Relaxed structures from a DFT study of Cl on O's site in amorphous InGaZnO4 of low density (5.24 g/cm³)

They can include metastable forms and reference structures, such as a clean host or a free molecule. Learned potentials proposed many of the starting structures, and made any amorphous part.

A periodic cell (1 Cl, 24 Ga, 24 In, 95 O and 24 Zn atoms, charge +1), relaxed in r2SCAN:
168
Lattice="13.1051 0 0 0 13.1051 0 0 0 13.1051" pbc="T T T"
Zn 4.873 1.26 0.024
O 0.352 0.409 0.1
Zn 10.671 4.47 0.099
Ga 9.629 7.59 0.126
O 1.634 5.067 0.284
O 0.261 10.403 0.268
O 4.772 4.257 0.442
O 11.332 8.177 0.362
O 9.323 5.831 0.517
In 2.469 7.131 0.546
O 5.52 9.435 0.5
Zn 7.452 9.995 0.483
Ga 4.585 11.094 0.563
Zn 12.379 12.005 0.774
O 2.803 11.577 0.92
O 10.717 12.969 0.874
O 3.286 1.821 1
O 7.947 11.87 1.025
O 6.586 6.661 1.132
O 8.655 8.716 1.215
O 6.264 1.848 1.408
In 1.709 0.631 1.613
O 10.301 3.255 1.654
O 12.137 5.438 1.681
O 0.515 2.55 1.771
Ga 0.599 4.369 1.758
Ga 8.037 5.847 1.847
Ga 5.505 3.452 1.926
Zn 5.45 8.002 1.876
In 12.45 7.502 2.029
O 1.251 8.185 1.958
Zn 1.327 10.281 2.056
Ga 9.435 12.543 2.076
O 7.216 4.218 2.239
O 3.746 6.988 2.23
In 6.435 12.981 2.23
Zn 11.856 2.063 2.333
In 8.482 2.582 2.411
O 5.052 11.412 2.45
O 0.269 11.96 2.522
Zn 9.826 9.254 2.581
O 8.282 0.642 2.939
O 10.024 11.171 3.24
In 10.758 4.729 3.28
O 1.363 5.061 3.297
O 9.089 6.146 3.335
O 4.473 3.734 3.398
Zn 3.327 5.329 3.425
O 11.306 8.426 3.438
O 10.965 0.84 3.48
O 2.429 0.537 3.562
O 2.55 10.158 3.577
O 5.542 8.554 3.788
In 3.275 8.294 3.878
In 3.593 12.002 3.935
O 5.352 0.538 4.069
O 12.137 3.33 4.118
Zn 5.851 10.391 4.072
In 12.087 12.3 4.071
O 9.184 3.434 4.234
O 7.309 11.584 4.166
O 8.694 8.881 4.421
Zn 8.13 4.948 4.725
Ga 8.869 10.741 4.661
Ga 0.475 4.3 4.761
O 11.691 5.903 4.834
Zn 7.008 7.913 4.926
Zn 10.528 2.012 4.986
In 4.626 2.316 4.954
O 3.341 6.576 4.962
In 10.277 7.487 5.04
Ga 1.705 1.245 5.112
O 1.885 3.083 5.249
In 7.085 0.277 5.334
O 6.66 6.007 5.344
O 0.215 0.335 5.499
O 4.488 10.906 5.477
O 9.019 0.814 5.901
O 11.436 11.677 5.882
O 6.593 2.296 5.992
Zn 4.768 5.858 5.967
O 3.255 0.944 6.131
O 9.327 5.891 6.194
O 4.273 3.914 6.35
O 8.816 11.002 6.453
O 0.402 4.684 6.602
In 11.236 4.852 6.631
O 10.519 2.946 6.744
Ga 2.422 3.897 6.917
O 7.358 8.321 6.944
Zn 9.938 12.538 6.894
O 10.443 8.528 7.002
Ga 12.739 12.496 7.061
O 6.253 12.569 7.099
In 8.545 2.503 7.15
Ga 4.796 11.436 7.181
In 7.597 6.194 7.355
Ga 8.809 9.411 7.359
Zn 5.684 3.311 7.54
O 2.65 5.481 7.84
O 5.392 6.559 7.785
O 0.106 10.802 7.769
Ga 2.713 0.783 7.913
O 7.433 4.144 8.002
In 12.174 9.113 8.037
O 11.28 0.043 8.155
O 1.02 0.096 8.214
Zn 0.668 5.89 8.182
Zn 5.611 8.394 8.219
O 2.363 2.616 8.345
O 3.707 12.381 8.386
O 11.464 5.613 8.546
O 0.558 7.772 8.463
O 5.253 10.198 8.462
Ga 6.377 0.382 8.661
O 8.066 1.074 8.669
O 5.173 1.788 8.722
Ga 4.025 5.926 8.956
O 8.494 10.023 9.047
O 12.579 2.822 9.207
O 8.393 6.459 9.344
Zn 1.056 11.566 9.271
Ga 11.467 1.371 9.362
O 5.032 4.51 9.62
O 9.985 2.545 9.747
Ga 1.2 3.181 9.681
Zn 11.185 4.077 9.812
O 3.582 7.533 9.781
Zn 6.723 10.476 9.789
Zn 7.182 4.646 9.943
In 10.446 6.867 9.868
O 1.088 5.013 9.988
O 11.221 8.804 9.962
In 1.623 8.043 10.239
Zn 4.3 11.954 10.204
O 6.229 12.466 10.231
Ga 5.247 2.785 10.277
O 6.249 8.489 10.3
Ga 8.456 1.752 10.362
O 0.905 10.093 10.524
O 7.067 2.871 10.784
Ga 7.517 7.295 10.776
In 9.531 10.024 10.777
Cl 2.288 12.992 10.978
O 11.803 0.829 11.099
O 10.995 5.419 11.271
O 1.397 2.655 11.449
O 6.891 5.768 11.543
O 9.091 7.986 11.489
In 4.542 8.59 11.547
O 8.639 0.406 11.616
O 4.237 2.226 11.602
O 4.165 10.696 11.647
O 0.285 7.342 11.7
O 7.664 10.63 11.676
In 0.028 5.28 11.755
O 10.957 10.943 11.837
In 12.349 9.264 11.921
Ga 7.247 12.39 12.09
Zn 10.488 12.872 12.056
Ga 12.952 1.838 12.183
In 2.01 10.784 12.233
O 2.524 8.703 12.256
O 4.241 6.753 12.484
O 12.242 3.518 12.573
In 2.911 3.363 12.777
Ga 5.658 5.733 12.912
O 5.654 12.598 13.086

A periodic cell (1 Cl, 24 Ga, 24 In, 95 O and 24 Zn atoms, charge +1), relaxed in HSE06:
168
Lattice="13.1051 0 0 0 13.1051 0 0 0 13.1051" pbc="T T T"
Zn 4.787 1.194 0.007
Zn 10.676 4.473 0.08
Ga 9.616 7.595 0.124
O 0.32 0.493 0.166
O 0.235 10.416 0.23
O 1.647 5.096 0.28
O 11.312 8.2 0.339
O 4.754 4.252 0.45
Zn 7.43 9.97 0.45
O 9.326 5.836 0.496
O 5.519 9.411 0.518
In 2.503 7.131 0.579
Ga 4.586 11.043 0.572
Zn 12.41 12.028 0.78
O 2.804 11.415 0.916
O 10.693 12.889 0.855
O 3.218 1.815 0.973
O 7.876 11.851 1.004
O 6.573 6.598 1.185
O 8.642 8.716 1.201
O 6.142 1.776 1.369
In 1.637 0.74 1.69
O 10.349 3.311 1.677
O 12.169 5.497 1.708
Ga 0.625 4.441 1.777
Ga 8.047 5.775 1.821
O 0.548 2.629 1.872
Ga 5.515 3.408 1.9
Zn 5.47 7.986 1.892
O 1.24 8.203 1.902
In 12.444 7.563 1.995
Zn 1.361 10.288 2.039
Ga 9.378 12.478 2.002
O 7.263 4.114 2.139
In 6.413 12.999 2.242
O 3.745 7.018 2.268
Zn 11.884 2.162 2.402
In 8.59 2.577 2.464
O 5.033 11.44 2.464
O 0.3 11.995 2.53
Zn 9.803 9.258 2.573
O 8.3 0.642 2.847
O 9.998 11.179 3.212
In 10.784 4.803 3.284
O 1.398 5.08 3.332
O 9.075 6.135 3.301
O 4.524 3.731 3.401
Zn 3.364 5.335 3.447
O 11.298 8.446 3.409
O 11.013 0.912 3.52
O 2.455 0.55 3.587
O 2.534 10.132 3.623
O 5.559 8.584 3.805
In 3.323 8.307 3.924
In 3.553 11.973 3.921
O 5.397 0.551 4.095
Zn 5.846 10.43 4.076
In 12.105 12.36 4.058
O 12.135 3.413 4.158
O 9.218 3.47 4.248
O 7.32 11.608 4.171
O 8.701 8.897 4.423
Ga 8.876 10.758 4.647
Zn 8.18 4.995 4.743
Ga 0.498 4.336 4.791
O 11.661 5.976 4.833
Zn 7.024 7.912 4.926
Zn 10.556 2.067 5.027
In 4.699 2.319 4.953
O 3.384 6.591 4.982
In 10.3 7.551 5.047
Ga 1.743 1.261 5.145
O 1.871 3.103 5.31
In 7.091 0.261 5.375
O 6.68 6.014 5.359
O 0.264 0.329 5.505
O 4.477 10.944 5.477
O 11.452 11.713 5.843
O 9.02 0.829 5.905
O 6.619 2.279 6.022
Zn 4.8 5.855 5.983
O 3.282 0.994 6.162
O 9.329 5.951 6.19
O 4.328 3.896 6.349
O 8.832 11.013 6.436
O 0.316 4.736 6.596
In 11.223 4.899 6.615
O 10.493 3.001 6.771
Ga 2.518 3.838 6.939
O 7.373 8.319 6.946
Zn 9.961 12.55 6.872
O 10.454 8.58 6.969
Ga 12.751 12.487 7.049
O 6.256 12.554 7.119
In 8.552 2.493 7.175
Ga 4.79 11.437 7.188
Ga 8.812 9.428 7.344
In 7.617 6.196 7.365
Zn 5.721 3.295 7.566
O 2.672 5.43 7.828
O 5.405 6.551 7.797
O 0.067 10.789 7.764
Ga 2.718 0.767 7.929
O 7.459 4.151 8.005
In 12.172 9.087 8.037
O 11.301 0.052 8.141
Zn 0.702 5.888 8.137
O 1.04 0.06 8.211
Zn 5.652 8.392 8.193
O 2.367 2.595 8.367
O 0.57 7.767 8.417
O 5.237 10.181 8.444
O 3.723 12.387 8.402
O 11.393 5.621 8.544
Ga 6.368 0.373 8.675
O 8.051 1.074 8.682
O 5.189 1.79 8.748
Ga 4.036 5.907 8.949
O 8.473 10.029 9.026
O 12.58 2.803 9.22
Zn 1.034 11.533 9.265
Ga 11.472 1.355 9.374
O 8.383 6.452 9.358
O 5.04 4.5 9.623
Ga 1.192 3.188 9.678
Zn 11.162 4.064 9.749
O 9.985 2.509 9.763
O 3.537 7.474 9.791
Zn 6.702 10.463 9.782
In 10.438 6.845 9.907
O 11.182 8.781 9.924
Zn 7.193 4.645 9.953
O 1.07 5.015 9.972
In 1.581 8.006 10.22
Zn 4.282 11.937 10.228
O 6.211 12.448 10.23
Ga 5.257 2.785 10.298
O 6.23 8.468 10.293
Ga 8.45 1.737 10.375
O 0.893 10.056 10.508
In 9.506 10.002 10.743
O 7.076 2.873 10.79
Ga 7.502 7.288 10.777
Cl 2.255 12.937 11.021
O 11.805 0.831 11.113
O 10.985 5.366 11.261
O 1.401 2.66 11.438
O 9.075 7.98 11.485
In 4.499 8.541 11.498
O 8.611 0.385 11.619
O 4.221 2.235 11.6
O 6.879 5.772 11.557
O 0.164 7.342 11.593
O 4.139 10.618 11.613
In 0.018 5.286 11.735
O 7.66 10.617 11.657
O 10.942 10.935 11.746
In 12.321 9.28 11.892
Zn 10.477 12.85 12.038
Ga 7.215 12.367 12.083
Ga 12.949 1.861 12.17
O 2.474 8.617 12.212
In 2.01 10.703 12.219
O 4.267 6.772 12.531
O 12.293 3.546 12.614
In 2.903 3.367 12.771
Ga 5.66 5.718 12.932
O 5.599 12.542 13.041

A periodic cell (24 Ga, 24 In, 96 O and 24 Zn atoms), relaxed in r2SCAN:
168
Lattice="13.1051 0 0 0 13.1051 0 0 0 13.1051" pbc="T T T"
O 5.785 12.643 0.037
Zn 4.926 1.274 0.062
Zn 10.703 4.448 0.085
Ga 9.642 7.574 0.127
O 4.803 4.229 0.342
O 1.657 4.88 0.317
O 11.386 8.072 0.331
O 0.281 10.423 0.327
In 2.373 7.181 0.437
O 9.32 5.809 0.487
O 5.6 9.46 0.529
Zn 7.531 10.11 0.547
Ga 4.617 11.116 0.521
Zn 12.371 12.025 0.758
O 2.844 11.675 0.899
O 10.773 0.057 0.95
O 3.308 1.818 0.999
O 6.579 6.671 1.099
O 8.716 8.737 1.21
O 8.123 11.839 1.273
O 6.322 1.894 1.437
In 1.73 0.581 1.573
O 10.226 3.195 1.598
O 12.127 5.33 1.646
O 0.382 2.384 1.774
Ga 0.573 4.199 1.752
Ga 8.036 5.864 1.822
Ga 5.484 3.495 1.889
Zn 5.437 8.009 1.852
Zn 11.651 1.794 2
In 12.471 7.394 2.042
O 1.248 8.157 2.011
Zn 1.325 10.297 2.038
O 3.711 6.976 2.134
In 6.52 12.949 2.206
O 7.165 4.283 2.288
Ga 9.551 12.641 2.287
In 8.385 2.61 2.403
O 5.084 11.421 2.426
O 0.262 12.005 2.512
Zn 9.87 9.279 2.588
O 8.256 0.696 3.08
O 4.425 3.744 3.345
In 10.76 4.65 3.264
O 1.303 4.992 3.262
O 9.122 6.124 3.296
O 10.113 11.155 3.342
Zn 3.261 5.332 3.355
O 11.338 8.39 3.416
O 2.434 0.557 3.536
O 10.911 0.748 3.477
O 2.566 10.186 3.522
In 3.212 8.28 3.763
O 5.533 8.538 3.776
In 3.63 12.043 3.886
O 5.381 0.553 4.027
Zn 5.839 10.38 4.051
In 12.149 12.288 4.125
O 12.099 3.292 4.189
O 9.169 3.432 4.218
O 7.322 11.542 4.219
O 8.734 8.849 4.427
Zn 8.14 4.978 4.695
Ga 8.878 10.702 4.691
Ga 0.424 4.306 4.775
O 11.713 5.879 4.807
In 4.647 2.334 4.904
O 3.316 6.581 4.891
Zn 7.021 7.933 4.915
Zn 10.561 2.029 4.961
Ga 1.714 1.287 5.075
In 10.335 7.493 5.056
O 1.867 3.124 5.246
In 7.148 0.317 5.26
O 6.67 6.03 5.341
O 4.48 10.946 5.444
O 0.235 0.374 5.499
O 9.07 0.812 5.918
O 6.626 2.332 5.941
Zn 4.754 5.912 5.925
O 11.552 11.651 5.95
O 3.285 1.006 6.069
O 9.348 5.916 6.18
O 4.287 3.958 6.296
O 8.899 10.969 6.479
O 0.398 4.719 6.621
In 11.243 4.858 6.636
O 10.512 2.963 6.749
Ga 2.442 3.948 6.888
Zn 9.999 12.522 6.875
O 7.408 8.332 6.952
O 6.321 12.599 7.035
In 8.55 2.509 7.139
O 10.527 8.53 7.088
Ga 4.844 11.485 7.132
Ga 12.81 12.541 7.11
In 7.612 6.214 7.344
Ga 8.873 9.398 7.413
Zn 5.706 3.359 7.467
O 2.663 5.532 7.818
O 5.388 6.571 7.771
Ga 2.762 0.842 7.86
O 0.184 10.875 7.917
O 7.427 4.174 7.998
O 11.298 0.05 8.162
O 1.067 0.219 8.177
Zn 0.685 5.888 8.224
Zn 5.605 8.407 8.188
In 12.235 9.188 8.202
O 2.411 2.67 8.308
O 3.865 12.54 8.335
O 5.278 10.213 8.378
Ga 6.317 0.429 8.589
O 11.437 5.591 8.565
O 0.509 7.731 8.639
O 8.02 1.12 8.67
O 5.187 1.887 8.669
Ga 4.015 5.973 8.968
O 8.509 10.045 9.087
O 12.566 2.79 9.223
O 8.397 6.484 9.343
Ga 11.427 1.364 9.38
Zn 1.135 11.674 9.37
Ga 1.205 3.122 9.636
O 4.987 4.564 9.698
Zn 6.684 10.492 9.746
O 9.976 2.571 9.767
Zn 11.219 4.078 9.848
O 3.589 7.586 9.787
Zn 7.138 4.687 9.933
In 10.445 6.865 9.872
O 1.102 4.946 9.991
O 11.198 8.801 10.066
O 6.155 12.512 10.166
Ga 8.428 1.803 10.35
Ga 5.23 2.814 10.264
O 6.251 8.527 10.275
Zn 4.107 12.106 10.258
In 1.657 8.083 10.359
O 0.692 9.963 10.609
O 2.257 12.356 10.705
O 7.045 2.918 10.791
Ga 7.511 7.332 10.766
In 9.513 10.043 10.847
O 11.738 0.77 11.105
O 11.087 5.453 11.301
O 1.446 2.507 11.366
O 6.871 5.813 11.525
O 9.073 7.996 11.509
O 8.585 0.44 11.599
O 4.259 2.095 11.556
In 4.59 8.69 11.588
O 7.652 10.697 11.695
O 4.373 10.801 11.691
In 0.106 5.191 11.798
Ga 7.114 12.451 11.842
O 0.63 7.193 12.024
In 12.348 9.287 12.007
O 10.881 10.952 12.016
Ga 12.996 1.731 12.098
Zn 10.395 12.893 12.134
In 1.963 10.978 12.186
O 2.607 8.911 12.295
O 4.204 6.808 12.447
O 12.249 3.412 12.517
In 2.93 3.285 12.705
Ga 5.614 5.775 12.875
O 0.465 0.285 13.072

A periodic cell (1 Cl, 24 Ga, 24 In, 95 O and 24 Zn atoms, charge -1), relaxed in r2SCAN:
168
Lattice="13.1051 0 0 0 13.1051 0 0 0 13.1051" pbc="T T T"
O 0.337 0.498 0.028
Zn 10.74 4.53 0.142
O 0.351 10.476 0.128
O 5.748 12.666 0.085
Zn 4.869 1.893 0.163
Ga 9.665 7.588 0.15
O 5.077 4.068 0.343
O 1.313 5.464 0.34
O 11.424 8.001 0.373
O 9.294 5.822 0.486
O 3.118 1.25 0.65
In 2.46 7.229 0.576
O 5.68 9.425 0.579
Zn 7.609 10.139 0.551
Ga 4.707 11.09 0.569
Zn 12.389 12.031 0.635
O 2.904 11.22 0.908
O 10.762 0.087 1.004
O 6.592 6.609 1.132
O 8.721 8.71 1.258
O 8.123 11.845 1.344
O 6.315 2.016 1.568
O 10.198 3.227 1.604
Ga 0.518 4.353 1.623
In 1.485 0.804 1.773
O 12.002 5.38 1.763
Ga 8.094 5.936 1.888
Zn 5.497 7.983 1.897
O 1.198 8.268 1.94
Zn 1.421 10.304 1.941
Zn 11.573 1.811 1.982
O 0.283 2.558 1.974
Ga 5.594 3.704 2.047
In 12.487 7.404 2.139
In 6.485 13.036 2.136
O 3.73 7.085 2.276
Ga 9.53 12.651 2.331
O 0.263 12.068 2.44
In 8.401 2.636 2.476
O 7.251 4.385 2.547
O 5.138 11.437 2.466
Zn 9.873 9.301 2.625
O 8.228 0.717 3.105
O 1.28 5.046 3.228
O 4.387 3.834 3.387
In 10.766 4.66 3.351
Zn 3.209 5.44 3.432
O 9.175 6.19 3.354
O 10.152 11.183 3.367
O 10.902 0.797 3.516
O 11.359 8.459 3.466
O 2.453 0.607 3.594
O 2.505 10.231 3.612
O 5.604 8.575 3.809
In 3.632 12.041 3.845
In 3.352 8.421 3.939
O 5.355 0.582 4.025
Zn 5.946 10.426 4.02
In 12.148 12.307 4.087
O 9.196 3.444 4.281
O 7.394 11.58 4.285
O 12.046 3.347 4.404
O 8.761 8.906 4.449
Ga 0.468 4.3 4.739
Zn 8.13 4.997 4.709
O 11.741 5.952 4.836
Ga 8.951 10.749 4.759
In 4.621 2.371 4.911
Zn 10.555 2.024 5.042
O 3.342 6.664 4.986
Zn 7.052 7.987 5
In 10.329 7.511 5.072
Ga 1.741 1.29 5.158
O 1.91 3.129 5.213
In 7.124 0.356 5.251
O 6.679 6.061 5.366
O 4.497 10.871 5.391
O 0.225 0.413 5.494
O 11.461 11.778 5.912
O 9.024 0.861 5.97
O 6.587 2.358 5.963
Zn 4.791 5.913 5.953
O 3.337 1.026 6.103
O 9.358 5.901 6.206
O 4.252 3.986 6.332
O 0.468 4.736 6.597
In 11.28 4.839 6.595
O 8.906 10.996 6.551
O 10.492 2.975 6.832
Ga 2.379 4.004 6.886
Zn 9.963 12.581 6.923
O 7.448 8.339 6.956
O 6.251 12.578 7.004
O 10.542 8.559 7.054
Ga 4.841 11.405 7.068
Ga 12.808 12.573 7.077
In 8.527 2.547 7.206
In 7.624 6.247 7.377
Ga 8.888 9.39 7.426
O 0.331 10.804 7.413
Zn 5.654 3.334 7.499
O 5.416 6.51 7.822
Ga 2.897 0.909 7.901
O 2.623 5.566 7.852
O 7.372 4.185 8.03
O 1.193 0.157 8.145
In 12.251 9.294 8.067
O 11.319 0.081 8.175
Zn 0.63 5.959 8.24
O 2.339 2.702 8.284
O 3.725 12.352 8.289
O 0.607 7.88 8.433
O 5.241 10.173 8.414
O 11.532 5.651 8.515
Zn 5.285 8.295 8.5
Ga 6.26 0.361 8.584
O 5.003 1.751 8.589
O 7.921 1.116 8.676
Zn 1.574 11.454 8.758
Ga 4.019 5.834 8.961
O 8.573 10.038 9.108
O 12.444 2.815 9.191
O 8.503 6.539 9.318
Ga 11.311 1.395 9.409
Ga 1.099 3.112 9.602
O 9.829 2.626 9.682
O 4.937 4.402 9.651
Zn 6.79 10.413 9.736
Zn 11.128 4.128 9.774
In 10.546 6.945 9.833
O 3.756 7.485 9.774
Zn 7.043 4.613 9.94
O 2.441 10.234 9.909
Zn 4.205 11.322 9.91
O 1.037 4.922 9.976
O 11.191 8.906 9.971
In 1.819 8.219 10.112
O 6.154 12.352 10.069
Ga 5.102 2.667 10.236
O 6.291 8.509 10.337
Cl 12.773 11.323 10.35
Ga 8.348 1.779 10.366
Ga 7.597 7.312 10.742
O 6.913 2.843 10.766
In 9.535 10.088 10.885
O 1.278 2.124 11.125
O 11.42 0.975 11.221
O 11.048 5.453 11.255
O 4.343 1.651 11.44
O 0.245 7.543 11.357
O 6.864 5.804 11.453
O 9.119 8.02 11.531
O 8.458 0.42 11.608
In 0.078 5.465 11.722
In 4.663 8.612 11.73
O 4.489 10.705 11.712
O 7.649 10.714 11.715
In 2.551 0.56 11.818
Ga 6.947 12.436 11.809
In 12.286 9.267 12.026
In 2.143 10.905 12.043
Ga 12.801 1.877 12.089
O 2.545 8.745 12.187
Zn 10.228 12.872 12.245
O 10.68 10.875 12.354
O 4.28 6.776 12.592
O 12.398 3.604 12.651
Ga 5.682 5.676 12.874

A periodic cell (1 Cl, 24 Ga, 24 In, 95 O and 24 Zn atoms, charge -1), relaxed in HSE06:
168
Lattice="13.1051 0 0 0 13.1051 0 0 0 13.1051" pbc="T T T"
O 0.332 0.52 0.051
Zn 10.742 4.524 0.139
Ga 9.655 7.594 0.143
O 0.353 10.488 0.098
O 5.765 12.652 0.075
Zn 4.83 1.969 0.163
O 5.054 4.095 0.381
O 1.309 5.474 0.351
O 11.409 8.012 0.354
O 9.296 5.831 0.484
Zn 7.614 10.146 0.545
O 3.11 1.252 0.647
In 2.451 7.243 0.577
O 5.677 9.438 0.589
Ga 4.714 11.104 0.565
Zn 12.411 12.042 0.646
O 2.915 11.197 0.901
O 10.758 0.069 1
O 6.588 6.601 1.153
O 8.725 8.716 1.252
O 8.108 11.847 1.355
O 6.296 2.028 1.562
O 10.196 3.236 1.605
Ga 0.53 4.379 1.656
In 1.485 0.835 1.771
O 12.01 5.392 1.776
Ga 8.1 5.926 1.881
Zn 5.494 7.986 1.901
O 1.164 8.274 1.896
Zn 1.432 10.3 1.934
Zn 11.572 1.824 1.98
O 0.288 2.581 1.956
Ga 5.599 3.708 2.069
In 12.466 7.421 2.105
In 6.482 13.064 2.115
O 3.709 7.119 2.288
Ga 9.523 12.647 2.32
O 0.273 12.076 2.446
In 8.415 2.645 2.479
O 7.263 4.375 2.532
O 5.136 11.477 2.467
Zn 9.862 9.297 2.64
O 8.229 0.73 3.072
O 1.284 5.045 3.261
O 9.179 6.187 3.342
O 4.401 3.845 3.413
In 10.77 4.674 3.354
O 10.148 11.187 3.359
O 10.905 0.805 3.507
Zn 3.207 5.461 3.451
O 11.352 8.43 3.457
O 2.454 0.599 3.581
O 2.523 10.22 3.614
O 5.618 8.604 3.812
In 3.622 12.039 3.832
O 5.372 0.605 4.028
In 3.39 8.438 3.961
Zn 5.947 10.464 4.012
In 12.151 12.332 4.073
O 9.199 3.46 4.269
O 7.413 11.588 4.304
O 12.045 3.352 4.375
O 8.781 8.913 4.457
Zn 8.149 5.024 4.713
Ga 0.448 4.304 4.763
Ga 8.968 10.756 4.765
In 4.644 2.372 4.922
O 11.721 5.94 4.863
Zn 10.546 2.044 5.031
O 3.366 6.693 4.996
Zn 7.063 7.991 5.001
Ga 1.746 1.287 5.142
In 10.342 7.518 5.081
In 7.122 0.355 5.248
O 1.88 3.123 5.231
O 6.679 6.066 5.373
O 4.495 10.907 5.386
O 0.249 0.389 5.483
O 11.456 11.801 5.881
O 9.014 0.869 5.96
O 6.593 2.354 5.968
Zn 4.793 5.906 5.968
O 3.333 1.038 6.094
O 9.35 5.926 6.211
O 4.25 3.971 6.335
O 0.445 4.729 6.612
In 11.254 4.854 6.617
O 8.931 10.99 6.555
O 10.461 3.001 6.821
Ga 2.378 3.97 6.892
O 7.477 8.331 6.944
Zn 9.964 12.595 6.913
O 10.561 8.564 7.04
O 6.264 12.577 7.004
Ga 4.849 11.415 7.068
Ga 12.799 12.548 7.058
In 8.512 2.547 7.189
In 7.613 6.256 7.377
Ga 8.904 9.385 7.418
O 0.293 10.768 7.4
Zn 5.659 3.333 7.507
O 5.407 6.519 7.83
Ga 2.862 0.878 7.877
O 2.623 5.524 7.857
O 7.38 4.193 8.019
O 1.183 0.111 8.122
In 12.256 9.25 8.085
O 11.326 0.081 8.165
Zn 0.64 5.946 8.244
O 2.33 2.667 8.285
O 3.732 12.361 8.278
O 5.234 10.171 8.404
O 11.501 5.644 8.528
O 0.62 7.865 8.459
Zn 5.209 8.292 8.549
Ga 6.284 0.361 8.58
O 5.046 1.752 8.597
O 7.939 1.127 8.672
Zn 1.548 11.409 8.74
Ga 4.018 5.813 8.958
O 8.573 10.009 9.104
O 12.454 2.795 9.195
O 8.472 6.525 9.33
Ga 11.323 1.377 9.414
Ga 1.103 3.098 9.61
O 4.943 4.392 9.646
O 9.855 2.608 9.721
Zn 6.789 10.4 9.724
Zn 11.152 4.112 9.795
In 10.51 6.916 9.846
O 3.732 7.451 9.779
Zn 7.048 4.612 9.941
O 2.442 10.222 9.906
Zn 4.196 11.325 9.902
O 1.026 4.903 9.987
O 11.178 8.858 9.967
In 1.825 8.219 10.133
O 6.169 12.347 10.056
Ga 5.124 2.659 10.232
Cl 12.759 11.265 10.321
Ga 8.361 1.775 10.367
O 6.263 8.506 10.357
Ga 7.568 7.308 10.746
O 6.931 2.843 10.765
In 9.529 10.055 10.872
O 1.285 2.1 11.119
O 11.451 0.937 11.213
O 11.062 5.463 11.26
O 4.327 1.687 11.442
O 0.27 7.545 11.386
O 6.842 5.805 11.465
O 9.092 8.008 11.528
O 8.458 0.41 11.597
In 0.086 5.466 11.728
O 4.499 10.709 11.705
O 7.659 10.707 11.705
In 2.567 0.559 11.821
In 4.668 8.633 11.77
Ga 6.954 12.423 11.796
In 12.289 9.265 12.02
In 2.151 10.915 12.04
Ga 12.808 1.871 12.079
O 2.559 8.753 12.19
Zn 10.232 12.857 12.237
O 10.678 10.856 12.307
O 12.384 3.599 12.604
O 4.284 6.802 12.622
Ga 5.673 5.686 12.89
